Relaxed crystal structures

ZrTa3N6 (Pmc21), relaxed in r2SCAN:
{"group": "Pmc2_1", "cell": {"a": 3.05, "b": 8.119, "c": 8.269}, "sites": [["Zr", "2a", 0, 0.2525, 0.1938], ["Ta", "2a", 0, 0.9341, 0.0171], ["Ta", "2b", 0.5, 0.5616, 0.9849], ["Ta", "2b", 0.5, 0.2515, 0.8079], ["N", "2a", 0, 0.6969, 0.12], ["N", "2a", 0, 0.944, 0.2721], ["N", "2a", 0, 0.62, 0.4543], ["N", "2b", 0.5, 0.8016, 0.8876], ["N", "2b", 0.5, 0.5405, 0.7344], ["N", "2b", 0.5, 0.8834, 0.538]]}

YTa3N6 (Pmc21), relaxed in r2SCAN:
{"group": "Pmc2_1", "cell": {"a": 3.093, "b": 8.228, "c": 8.393}, "sites": [["Y", "2a", 0, 0.2502, 0.1938], ["Ta", "2a", 0, 0.9294, 0.016], ["Ta", "2b", 0.5, 0.5617, 0.9884], ["Ta", "2b", 0.5, 0.2542, 0.8105], ["N", "2a", 0, 0.6905, 0.1219], ["N", "2a", 0, 0.9339, 0.2676], ["N", "2a", 0, 0.6181, 0.4548], ["N", "2b", 0.5, 0.8043, 0.9017], ["N", "2b", 0.5, 0.5325, 0.7499], ["N", "2b", 0.5, 0.8916, 0.5301]]}
